Relaxed structures from a DFT study of a Ge dangling bond (backed by three O) near the interface of nitrided GeO2 on Ge(001)

They can include metastable forms and reference structures, such as a clean host or a free molecule. Learned potentials proposed many of the starting structures, and made any amorphous part.

A reaction's end (Ge125H5N8O56, net moment 1 μB), relaxed in r2SCAN under constraints:
194
Lattice="11.3532 0 0 0 11.3532 0 0.4159 -0.037 28.0251" pbc="T T T"
O 5.52 0.046 0.152
O 5.664 5.466 0.18
O 0.139 6.194 0.206
Ge 6.95 6.558 0.79
Ge 4.517 10.053 0.769
Ge 1.191 0.946 0.863
Ge 10.653 10.598 0.949
Ge 4.468 4.403 0.984
Ge 1.504 7.071 1.024
Ge 9.559 3.576 1.051
Ge 7.709 1.932 1.193
Ge 5.887 8.461 2.063
Ge 0.166 2.739 2.216
Ge 8.625 5.533 2.245
Ge 0.168 8.688 2.242
Ge 2.955 11.273 2.242
Ge 8.8 0.071 2.314
Ge 5.809 2.854 2.362
Ge 2.95 5.67 2.383
Ge 10.07 7.104 3.543
Ge 7.319 9.875 3.546
Ge 4.382 1.359 3.655
Ge 1.544 4.174 3.675
Ge 4.441 7.153 3.652
Ge 10.151 1.434 3.814
Ge 7.216 4.268 3.807
Ge 1.612 9.913 3.778
Ge 0.129 5.666 5.019
Ge 8.681 8.482 5.045
Ge 5.866 11.285 5.008
Ge 2.976 2.78 5.1
Ge 5.817 5.733 5.136
Ge 3.039 8.498 5.14
Ge 8.678 2.843 5.165
Ge 0.198 11.345 5.177
Ge 7.254 1.361 6.489
Ge 4.396 4.244 6.494
Ge 10.096 4.288 6.528
Ge 1.583 7.037 6.482
Ge 7.262 7.128 6.532
Ge 4.462 9.929 6.519
Ge 10.101 9.895 6.508
Ge 1.59 1.407 6.584
Ge 5.831 2.808 7.884
Ge 2.989 5.642 7.941
Ge 8.682 5.701 7.929
Ge 0.179 8.471 7.901
Ge 3.031 11.33 7.94
Ge 8.682 11.325 7.926
Ge 0.156 2.853 7.954
Ge 5.848 8.519 7.968
Ge 4.429 1.405 9.337
Ge 7.245 4.256 9.291
Ge 10.114 7.095 9.348
Ge 1.611 9.876 9.331
Ge 10.083 1.416 9.368
Ge 1.582 4.239 9.382
Ge 4.413 7.074 9.373
Ge 7.278 9.932 9.368
Ge 5.848 0.004 10.749
Ge 8.636 2.884 10.748
Ge 0.184 11.296 10.724
Ge 3.013 2.799 10.764
Ge 5.853 5.639 10.762
Ge 0.174 5.688 10.767
Ge 3.005 8.489 10.822
Ge 8.696 8.503 10.762
Ge 1.614 1.329 12.151
Ge 7.192 1.48 12.156
Ge 4.433 4.208 12.181
Ge 10.061 4.323 12.164
Ge 1.571 7.058 12.249
Ge 7.286 7.076 12.174
Ge 4.482 9.929 12.201
Ge 10.127 9.897 12.175
Ge 8.67 0.06 13.435
Ge 11.469 2.786 13.411
Ge 3.033 5.592 13.6
Ge 5.903 8.484 13.611
Ge 3.079 11.33 13.639
Ge 5.769 2.807 13.7
Ge 8.694 5.758 13.684
Ge 11.475 8.458 13.682
Ge 10.045 1.454 14.861
Ge 1.516 4.093 14.852
Ge 7.349 10.029 14.908
Ge 7.28 4.243 14.999
Ge 4.464 7.043 14.997
Ge 1.642 9.885 14.988
Ge 4.38 1.371 15.242
Ge 9.991 7.207 15.293
Ge 11.563 0.087 16.151
Ge 0.336 5.689 16.238
Ge 8.725 2.863 16.344
Ge 2.759 8.13 16.344
Ge 6.022 5.789 16.409
Ge 2.521 2.548 16.503
Ge 9.048 9.269 16.509
Ge 5.969 11.274 16.497
O 1.696 6.752 16.562
O 7.225 7.029 16.908
N 1.218 1.331 17.188
H 9.657 3.703 17.21
N 10.456 10.316 17.183
O 4.936 10.187 17.463
Ge 7.236 1.59 17.776
O 11.531 4.766 17.778
N 2.961 3.628 17.993
O 5.402 5.254 17.984
O 5.697 2.461 18.06
O 3.173 8.224 18.055
N 8.065 9.401 18.108
Ge 7.314 7.786 18.505
Ge 4.694 3.777 18.601
Ge 4.535 9.037 18.726
Ge 1.54 0.656 18.841
Ge 1.556 4.46 18.842
Ge 11.106 9.623 18.778
O 1.382 10.256 18.803
O 11.214 7.88 18.856
O 5.73 7.865 19.194
O 3.196 0.974 19.285
N 8.198 1.135 19.325
O 8.38 6.864 19.496
Ge 8.434 10.626 19.487
O 1.888 5.999 19.594
O 8.524 4.033 19.809
O 0.399 0.96 20.126
O 10.036 10.183 20.059
O 0.988 3.586 20.234
Ge 0.484 6.879 20.163
O 4.121 9.719 20.267
O 4.8 3.793 20.352
Ge 3.894 0.032 20.593
Ge 8.443 2.458 20.634
Ge 8.856 5.595 20.562
O 7.218 10.115 20.616
O 5.391 0.876 20.846
O 10.57 5.843 20.816
Ge 11.623 2.336 21.18
Ge 5.382 2.532 21.427
O 1.128 7.876 21.433
O 9.921 2.417 21.599
O 7.095 2.687 21.779
O 2.858 0.117 21.983
O 7.984 5.68 22.086
Ge 7.336 9.987 22.351
O 8.247 8.488 22.536
O 1.206 2.271 22.674
O 4.198 2.585 22.743
Ge 2.778 1.553 22.984
O 5.718 7.359 22.961
H 5.959 10.037 22.978
O 8.383 11.275 22.975
Ge 7.447 7.037 23.05
Ge 1.498 7.442 23.077
O 1.625 5.666 23.263
O 3.053 8.124 23.518
O 11.529 8.267 23.897
H 4.559 10.413 24.123
Ge 4.481 7.349 24.191
O 2.949 0.914 24.595
O 4.189 5.655 24.554
Ge 8.613 0.031 24.711
Ge 2.521 5.15 24.717
O 7.732 6.853 24.744
O 9.423 1.536 25.105
O 2.606 3.481 25.234
Ge 11.073 9.355 25.183
O 9.396 9.878 25.197
O 0.463 10.952 25.179
H 7.156 4.075 25.262
O 6.974 -0.015 25.4
N 8.116 4.186 25.566
O 10.354 5.866 25.669
O 4.91 8.177 25.683
Ge 2.034 0.024 25.796
O 1.806 6.277 25.839
Ge 8.61 5.883 25.879
O 2.623 9.775 26.139
O 5.036 1.93 26.153
Ge 8.905 2.74 26.299
Ge 3.425 2.563 26.547
Ge 11.62 6.637 26.567
O 11.347 8.377 26.621
Ge 6.36 0.932 26.751
Ge 3.884 8.855 26.949
N 2.246 1.246 27.137
O 10.224 3.387 27.281
N 7.764 1.853 27.404
O 8.347 6.788 27.365
H 10.481 10.31 27.598
O 3.698 3.725 27.834
O 3.112 7.552 27.845

A reaction's end (Ge125H5N8O56, net moment 1 μB), relaxed in r2SCAN:
194
Lattice="11.3532 0 0 0 11.3532 0 0.4159 -0.037 28.0251" pbc="T T T"
O 5.527 0.05 0.16
O 5.672 5.463 0.178
O 0.159 6.184 0.198
Ge 6.957 6.557 0.786
Ge 4.519 10.057 0.77
Ge 1.193 0.949 0.862
Ge 10.655 10.597 0.948
Ge 4.476 4.402 0.984
Ge 1.508 7.073 1.027
Ge 9.562 3.578 1.059
Ge 7.712 1.933 1.199
Ge 5.889 8.46 2.059
Ge 0.169 2.739 2.22
Ge 8.625 5.534 2.249
Ge 0.166 8.686 2.243
Ge 2.955 11.274 2.243
Ge 8.803 0.07 2.315
Ge 5.812 2.853 2.367
Ge 2.956 5.67 2.381
Ge 10.069 7.105 3.547
Ge 7.319 9.875 3.546
Ge 4.381 1.36 3.657
Ge 1.547 4.176 3.675
Ge 4.444 7.153 3.652
Ge 10.152 1.433 3.817
Ge 7.216 4.269 3.81
Ge 1.612 9.913 3.777
Ge 0.13 5.666 5.02
Ge 8.679 8.483 5.047
Ge 5.865 11.285 5.008
Ge 2.975 2.78 5.102
Ge 5.816 5.734 5.139
Ge 3.039 8.498 5.139
Ge 8.678 2.843 5.167
Ge 0.198 11.343 5.178
Ge 7.253 1.361 6.49
Ge 4.394 4.244 6.495
Ge 10.096 4.288 6.529
Ge 1.582 7.038 6.482
Ge 7.26 7.128 6.534
Ge 4.46 9.928 6.52
Ge 10.099 9.895 6.509
Ge 1.588 1.407 6.585
Ge 5.828 2.807 7.885
Ge 2.986 5.642 7.942
Ge 8.68 5.7 7.93
Ge 0.176 8.47 7.901
Ge 3.028 11.329 7.941
Ge 8.679 11.324 7.927
Ge 0.153 2.851 7.955
Ge 5.845 8.518 7.969
Ge 4.425 1.405 9.338
Ge 7.242 4.255 9.291
Ge 10.111 7.094 9.349
Ge 1.607 9.876 9.331
Ge 10.079 1.416 9.369
Ge 1.579 4.239 9.383
Ge 4.409 7.073 9.374
Ge 7.275 9.932 9.369
Ge 8.631 2.883 10.749
Ge 0.179 11.295 10.724
Ge 5.843 0.003 10.75
Ge 3.008 2.798 10.765
Ge 5.848 5.638 10.763
Ge 0.169 5.687 10.768
Ge 3 8.488 10.822
Ge 8.691 8.502 10.763
Ge 1.607 1.329 12.151
Ge 7.186 1.478 12.158
Ge 4.428 4.207 12.181
Ge 10.055 4.322 12.164
Ge 1.564 7.057 12.249
Ge 7.28 7.075 12.174
Ge 4.476 9.928 12.201
Ge 10.121 9.896 12.176
Ge 8.662 0.057 13.437
Ge 11.461 2.784 13.411
Ge 3.027 5.591 13.599
Ge 5.896 8.483 13.612
Ge 3.071 11.329 13.639
Ge 5.763 2.806 13.702
Ge 8.687 5.756 13.684
Ge 11.468 8.457 13.683
Ge 10.036 1.453 14.862
Ge 1.508 4.092 14.85
Ge 7.34 10.027 14.91
Ge 7.274 4.241 15.001
Ge 4.455 7.042 14.997
Ge 1.634 9.884 14.988
Ge 4.37 1.37 15.243
Ge 9.982 7.207 15.292
Ge 11.553 0.084 16.151
Ge 0.328 5.691 16.235
Ge 8.717 2.86 16.348
Ge 2.751 8.131 16.344
Ge 6.012 5.788 16.408
Ge 2.51 2.547 16.503
Ge 9.037 9.267 16.512
Ge 5.958 11.272 16.498
O 1.688 6.751 16.562
O 7.211 7.03 16.908
N 1.206 1.331 17.186
H 9.65 3.699 17.212
N 10.445 10.314 17.183
O 4.927 10.187 17.47
Ge 7.224 1.586 17.777
O 11.52 4.767 17.774
N 2.949 3.627 17.993
O 5.388 5.254 17.981
O 5.686 2.461 18.055
O 3.161 8.225 18.056
N 8.054 9.396 18.113
Ge 7.3 7.782 18.508
Ge 4.683 3.776 18.598
Ge 4.522 9.036 18.731
Ge 1.528 0.658 18.84
Ge 1.543 4.462 18.839
Ge 11.093 9.625 18.78
O 1.369 10.258 18.804
O 11.199 7.882 18.861
O 5.716 7.863 19.197
O 3.186 0.973 19.279
N 8.177 1.128 19.33
O 8.364 6.85 19.491
Ge 8.416 10.62 19.495
O 1.875 6 19.593
O 8.521 4.023 19.803
O 0.386 0.965 20.122
O 10.024 10.189 20.061
O 0.967 3.591 20.23
Ge 0.472 6.881 20.166
O 4.794 3.793 20.349
O 4.102 9.719 20.271
Ge 3.879 0.034 20.592
Ge 8.431 2.452 20.635
Ge 8.847 5.585 20.557
O 7.214 10.087 20.635
O 5.378 0.873 20.847
O 10.558 5.847 20.822
Ge 11.608 2.34 21.178
Ge 5.371 2.53 21.424
O 1.127 7.879 21.43
O 9.907 2.411 21.6
O 7.083 2.684 21.78
O 2.829 0.132 21.972
O 7.961 5.651 22.078
Ge 7.383 9.933 22.379
O 8.348 8.434 22.501
O 1.191 2.286 22.671
O 4.186 2.591 22.738
Ge 2.762 1.566 22.979
Ge 7.482 7.027 23.046
O 5.767 7.445 22.97
O 8.41 11.275 22.983
Ge 1.516 7.45 23.071
O 1.647 5.675 23.256
O 3.074 8.137 23.499
H 4.432 10.296 23.618
O 11.553 8.272 23.901
H 5.076 10.482 23.943
Ge 4.507 7.378 24.181
O 4.221 5.674 24.514
O 2.929 0.938 24.593
Ge 8.625 0.021 24.727
Ge 2.555 5.166 24.704
O 7.746 6.839 24.742
O 9.439 1.522 25.125
O 2.634 3.5 25.23
H 7.188 4.074 25.234
Ge 11.086 9.351 25.189
O 9.404 9.862 25.203
O 0.461 10.954 25.191
O 6.985 -0.022 25.412
N 8.142 4.181 25.557
O 10.378 5.868 25.663
O 4.918 8.173 25.693
Ge 2.035 0.033 25.794
O 1.838 6.289 25.83
Ge 8.634 5.877 25.878
O 5.038 1.914 26.144
O 2.647 9.787 26.108
Ge 8.915 2.736 26.306
Ge 3.434 2.564 26.54
Ge 11.648 6.634 26.56
O 11.369 8.374 26.625
Ge 6.366 0.934 26.758
Ge 3.888 8.865 26.946
N 2.249 1.253 27.137
O 10.229 3.39 27.29
N 7.764 1.863 27.41
O 8.364 6.778 27.364
H 10.479 10.307 27.599
O 3.714 3.721 27.831
O 3.108 7.573 27.851

A reaction's end (Ge125H5N8O56, net moment 1 μB), relaxed in r2SCAN:
194
Lattice="11.3532 0 0 0 11.3532 0 0.4159 -0.037 28.0251" pbc="T T T"
O 5.105 0.353 0.053
O 5.64 5.491 0.177
O 0.164 6.18 0.188
H 7.526 9.524 0.433
Ge 4.547 10.127 0.694
Ge 6.981 6.522 0.751
Ge 1.242 0.937 0.865
Ge 4.463 4.414 0.995
Ge 1.512 7.071 1.022
Ge 10.668 10.619 0.966
Ge 9.56 3.572 1.056
Ge 7.704 1.93 1.196
Ge 6.511 8.887 1.424
Ge 0.198 2.747 2.201
Ge 0.158 8.68 2.235
Ge 8.604 5.512 2.281
Ge 2.977 11.214 2.268
Ge 8.848 0.115 2.366
Ge 5.803 2.848 2.365
Ge 2.956 5.683 2.403
Ge 10.067 7.092 3.547
Ge 7.36 9.891 3.536
Ge 4.383 1.341 3.655
Ge 1.551 4.173 3.681
Ge 4.407 7.107 3.746
Ge 10.193 1.481 3.832
Ge 7.204 4.241 3.835
Ge 1.596 9.887 3.793
Ge 0.127 5.655 5.026
Ge 8.675 8.467 5.044
Ge 5.863 11.259 4.999
Ge 2.977 2.765 5.102
Ge 8.683 2.836 5.19
Ge 5.814 5.703 5.178
Ge 3.014 8.487 5.18
Ge 0.197 11.342 5.185
Ge 7.255 1.332 6.492
Ge 4.384 4.211 6.523
Ge 10.094 4.285 6.55
Ge 1.562 7.015 6.514
Ge 7.262 7.117 6.547
Ge 4.457 9.919 6.531
Ge 10.091 9.886 6.511
Ge 1.591 1.395 6.596
Ge 5.833 2.777 7.899
Ge 8.681 5.697 7.949
Ge 0.161 8.464 7.919
Ge 8.678 11.309 7.939
Ge 0.155 2.841 7.966
Ge 2.983 5.625 7.96
Ge 5.843 8.508 7.979
Ge 3.032 11.322 7.955
Ge 7.24 4.241 9.3
Ge 1.605 9.866 9.341
Ge 4.426 1.39 9.359
Ge 10.079 1.404 9.379
Ge 1.575 4.224 9.402
Ge 4.408 7.062 9.386
Ge 10.105 7.088 9.373
Ge 7.273 9.919 9.382
Ge 0.179 11.285 10.736
Ge 5.844 -0.012 10.768
Ge 3.008 2.786 10.782
Ge 8.632 2.873 10.76
Ge 5.848 5.625 10.774
Ge 0.168 5.678 10.784
Ge 2.999 8.478 10.834
Ge 8.685 8.493 10.784
Ge 1.607 1.316 12.166
Ge 7.187 1.469 12.169
Ge 4.427 4.199 12.196
Ge 10.054 4.312 12.178
Ge 7.277 7.062 12.191
Ge 4.473 9.915 12.217
Ge 10.121 9.887 12.19
Ge 1.565 7.048 12.264
Ge 8.664 0.05 13.448
Ge 11.462 2.775 13.424
Ge 3.027 5.582 13.616
Ge 5.894 8.472 13.627
Ge 5.763 2.796 13.714
Ge 8.688 5.747 13.699
Ge 11.467 8.447 13.697
Ge 3.071 11.318 13.655
Ge 10.037 1.445 14.875
Ge 1.506 4.083 14.865
Ge 7.341 10.021 14.92
Ge 7.274 4.231 15.013
Ge 4.455 7.034 15.014
Ge 1.632 9.874 15.002
Ge 4.371 1.362 15.256
Ge 9.982 7.199 15.31
Ge 11.553 0.077 16.164
Ge 0.326 5.678 16.255
Ge 8.717 2.851 16.361
Ge 6.017 5.78 16.42
Ge 2.747 8.12 16.358
Ge 2.511 2.541 16.516
Ge 9.037 9.264 16.526
Ge 5.96 11.265 16.508
O 1.69 6.736 16.574
O 7.224 7.016 16.921
N 1.207 1.324 17.198
H 9.649 3.69 17.226
N 10.444 10.312 17.2
O 4.925 10.168 17.462
Ge 7.226 1.579 17.792
O 11.523 4.754 17.796
N 2.952 3.622 18.004
O 5.394 5.246 17.992
O 5.687 2.453 18.067
O 3.156 8.218 18.069
N 8.052 9.394 18.125
Ge 7.304 7.777 18.518
Ge 4.686 3.771 18.609
Ge 4.525 9.026 18.732
Ge 11.091 9.617 18.795
O 1.368 10.251 18.821
Ge 1.525 0.651 18.852
Ge 1.549 4.453 18.859
O 11.201 7.874 18.863
O 5.716 7.851 19.198
O 3.183 0.969 19.288
N 8.184 1.126 19.344
O 8.368 6.862 19.517
Ge 8.416 10.616 19.509
O 1.88 5.995 19.605
O 8.51 4.027 19.82
O 0.377 0.96 20.128
O 10.019 10.172 20.078
Ge 0.475 6.876 20.171
O 1 3.574 20.257
O 4.12 9.716 20.272
O 4.796 3.795 20.359
Ge 3.887 0.028 20.593
Ge 8.43 2.453 20.649
Ge 8.852 5.586 20.572
O 7.191 10.107 20.631
O 5.381 0.877 20.849
O 10.568 5.827 20.814
Ge 11.611 2.329 21.193
Ge 5.368 2.532 21.435
O 1.103 7.885 21.437
O 9.909 2.415 21.611
O 7.081 2.686 21.794
O 2.851 0.105 21.982
O 7.995 5.677 22.104
Ge 7.279 9.982 22.368
O 8.215 8.501 22.565
O 1.19 2.248 22.688
O 4.176 2.584 22.741
Ge 2.768 1.537 22.987
O 5.72 7.335 22.97
H 5.896 10.018 22.968
O 8.309 11.271 23.01
Ge 7.448 7.03 23.068
Ge 1.489 7.463 23.081
O 1.597 5.685 23.265
O 3.06 8.127 23.49
O 11.537 8.311 23.903
Ge 4.468 7.337 24.185
O 4.172 5.642 24.537
O 2.963 0.888 24.59
Ge 8.568 0.002 24.743
Ge 2.497 5.166 24.714
O 7.757 6.825 24.757
O 9.431 1.473 25.139
H 7.267 4.017 25.051
Ge 11.06 9.369 25.206
O 9.371 9.858 25.212
O 0.444 10.969 25.224
O 2.542 3.504 25.255
O 6.929 -0.01 25.446
N 8.186 4.126 25.459
O 10.422 5.848 25.599
O 4.899 8.187 25.661
Ge 2.037 0.026 25.802
Ge 8.678 5.81 25.819
O 1.834 6.341 25.824
O 5.061 2.122 26.01
O 2.604 9.766 26.133
Ge 8.914 2.709 26.294
Ge 3.43 2.601 26.531
Ge 11.633 6.642 26.555
O 11.318 8.374 26.636
Ge 6.29 1.056 26.7
Ge 3.88 8.861 26.939
N 2.282 1.252 27.135
O 10.204 3.403 27.283
N 7.738 1.872 27.407
O 8.472 6.595 27.37
H 10.475 10.338 27.621
O 3.688 3.723 27.86
O 3.141 7.561 27.869

A reaction's end (Ge125H5N8O56, net moment 1 μB), relaxed in HSE06:
194
Lattice="11.3532 0 0 0 11.3532 0 0.4159 -0.037 28.0251" pbc="T T T"
O 5.549 0.033 0.165
O 5.67 5.473 0.215
O 0.161 6.211 0.217
Ge 6.963 6.558 0.796
Ge 4.539 10.052 0.779
Ge 1.203 0.944 0.863
Ge 4.487 4.404 1.011
Ge 1.511 7.085 1.044
Ge 10.666 10.593 0.967
Ge 9.565 3.567 1.075
Ge 7.712 1.931 1.209
Ge 5.901 8.455 2.073
Ge 0.178 2.729 2.227
Ge 2.968 11.271 2.243
Ge 8.807 0.069 2.321
Ge 8.636 5.533 2.253
Ge 0.173 8.689 2.27
Ge 5.821 2.858 2.387
Ge 2.96 5.675 2.392
Ge 10.074 7.104 3.557
Ge 7.327 9.873 3.553
Ge 4.385 1.359 3.663
Ge 1.55 4.176 3.679
Ge 4.452 7.154 3.661
Ge 10.158 1.43 3.82
Ge 7.23 4.272 3.819
Ge 1.626 9.918 3.788
Ge 0.134 5.665 5.023
Ge 5.872 11.283 5.009
Ge 2.98 2.782 5.104
Ge 5.824 5.734 5.144
Ge 3.05 8.499 5.146
Ge 8.684 8.482 5.054
Ge 8.689 2.843 5.17
Ge 0.205 11.344 5.183
Ge 7.259 1.361 6.488
Ge 4.399 4.245 6.495
Ge 10.104 4.288 6.533
Ge 1.589 7.037 6.481
Ge 7.265 7.129 6.539
Ge 4.469 9.93 6.524
Ge 10.106 9.895 6.511
Ge 1.593 1.409 6.588
Ge 5.834 2.807 7.88
Ge 2.992 5.642 7.94
Ge 8.686 5.7 7.929
Ge 0.183 8.469 7.899
Ge 3.034 11.329 7.939
Ge 8.686 11.325 7.925
Ge 0.158 2.852 7.957
Ge 5.85 8.519 7.972
Ge 4.432 1.406 9.333
Ge 7.247 4.255 9.287
Ge 10.118 7.094 9.345
Ge 1.613 9.876 9.328
Ge 10.082 1.417 9.368
Ge 1.585 4.24 9.38
Ge 4.413 7.074 9.372
Ge 7.282 9.933 9.366
Ge 5.85 0.005 10.744
Ge 8.634 2.884 10.747
Ge 0.183 11.295 10.717
Ge 3.013 2.798 10.757
Ge 5.854 5.637 10.755
Ge 0.174 5.686 10.763
Ge 3.004 8.489 10.818
Ge 8.699 8.503 10.756
Ge 1.612 1.331 12.141
Ge 7.189 1.48 12.155
Ge 4.436 4.205 12.171
Ge 10.057 4.324 12.159
Ge 1.569 7.056 12.242
Ge 7.285 7.076 12.162
Ge 4.481 9.931 12.191
Ge 10.127 9.897 12.168
Ge 8.668 0.058 13.428
Ge 11.464 2.783 13.402
Ge 3.076 -0.019 13.624
Ge 3.034 5.589 13.585
Ge 5.902 8.486 13.596
Ge 5.763 2.804 13.696
Ge 8.686 5.756 13.673
Ge 11.47 8.457 13.669
Ge 1.516 4.093 14.836
Ge 10.043 1.45 14.856
Ge 7.342 10.028 14.898
Ge 7.276 4.24 14.99
Ge 4.466 7.041 14.974
Ge 1.642 9.885 14.965
Ge 4.365 1.372 15.236
Ge 9.98 7.207 15.271
Ge 11.557 0.071 16.14
Ge 0.336 5.702 16.204
Ge 8.722 2.861 16.336
Ge 2.762 8.135 16.313
Ge 6.014 5.788 16.393
Ge 2.5 2.542 16.497
O 1.673 6.784 16.52
Ge 9.037 9.259 16.497
Ge 5.959 11.274 16.483
O 7.213 7.019 16.904
N 1.218 1.308 17.17
H 9.652 3.702 17.204
N 10.456 10.286 17.153
O 4.966 10.181 17.47
O 11.528 4.773 17.729
Ge 7.22 1.593 17.758
O 5.339 5.248 17.936
O 5.689 2.481 18.015
N 2.929 3.603 18.001
O 3.18 8.232 18.016
N 8.076 9.38 18.106
Ge 7.311 7.775 18.496
Ge 4.67 3.771 18.577
Ge 4.532 9.03 18.711
Ge 1.544 0.634 18.816
Ge 1.52 4.453 18.82
Ge 11.09 9.618 18.758
O 1.363 10.244 18.766
O 11.19 7.884 18.887
O 5.728 7.867 19.174
O 3.196 0.936 19.259
N 8.164 1.127 19.307
O 8.345 6.819 19.478
Ge 8.418 10.625 19.471
O 1.848 5.981 19.584
O 8.547 4.016 19.816
O 10.032 10.222 20.02
O 0.443 0.944 20.122
O 0.858 3.595 20.174
Ge 0.47 6.879 20.177
O 4.111 9.713 20.246
O 4.804 3.775 20.322
Ge 3.889 0.02 20.58
Ge 8.435 2.439 20.617
Ge 8.846 5.582 20.56
O 7.245 10.098 20.636
O 5.373 0.874 20.83
O 10.543 5.875 20.838
Ge 11.608 2.32 21.155
Ge 5.376 2.524 21.407
O 1.148 7.853 21.439
O 9.909 2.347 21.571
O 7.085 2.673 21.75
O 2.856 0.123 21.966
O 7.953 5.659 22.069
Ge 7.401 9.931 22.373
O 8.345 8.429 22.502
O 1.221 2.295 22.623
O 4.189 2.58 22.711
Ge 2.772 1.556 22.961
Ge 7.487 7.024 23.048
O 5.777 7.435 22.994
O 8.407 11.264 23.007
Ge 1.53 7.449 23.081
O 1.654 5.683 23.294
O 3.086 8.123 23.51
H 4.459 10.31 23.631
O 11.579 8.289 23.903
H 5.1 10.498 23.964
Ge 4.516 7.374 24.195
O 4.222 5.679 24.529
O 2.912 0.953 24.579
Ge 8.627 0.019 24.742
Ge 2.564 5.169 24.731
O 7.782 6.827 24.731
O 9.428 1.52 25.146
H 7.219 4.075 25.203
Ge 11.1 9.358 25.19
O 9.425 9.874 25.211
O 0.481 10.949 25.209
O 2.656 3.514 25.269
O 6.998 -0.023 25.436
N 8.149 4.183 25.582
O 10.384 5.877 25.699
O 4.913 8.165 25.706
Ge 2.05 0.048 25.795
Ge 8.642 5.877 25.888
O 1.841 6.272 25.862
O 2.697 9.825 26.114
O 5.029 1.886 26.167
Ge 8.915 2.736 26.322
Ge 3.443 2.566 26.566
Ge 11.658 6.643 26.579
O 11.387 8.378 26.616
Ge 6.373 0.931 26.773
Ge 3.899 8.871 26.956
N 2.251 1.259 27.142
O 10.22 3.383 27.311
N 7.76 1.871 27.424
O 8.341 6.779 27.363
H 10.494 10.273 27.621
O 3.743 3.693 27.867
O 3.086 7.615 27.869
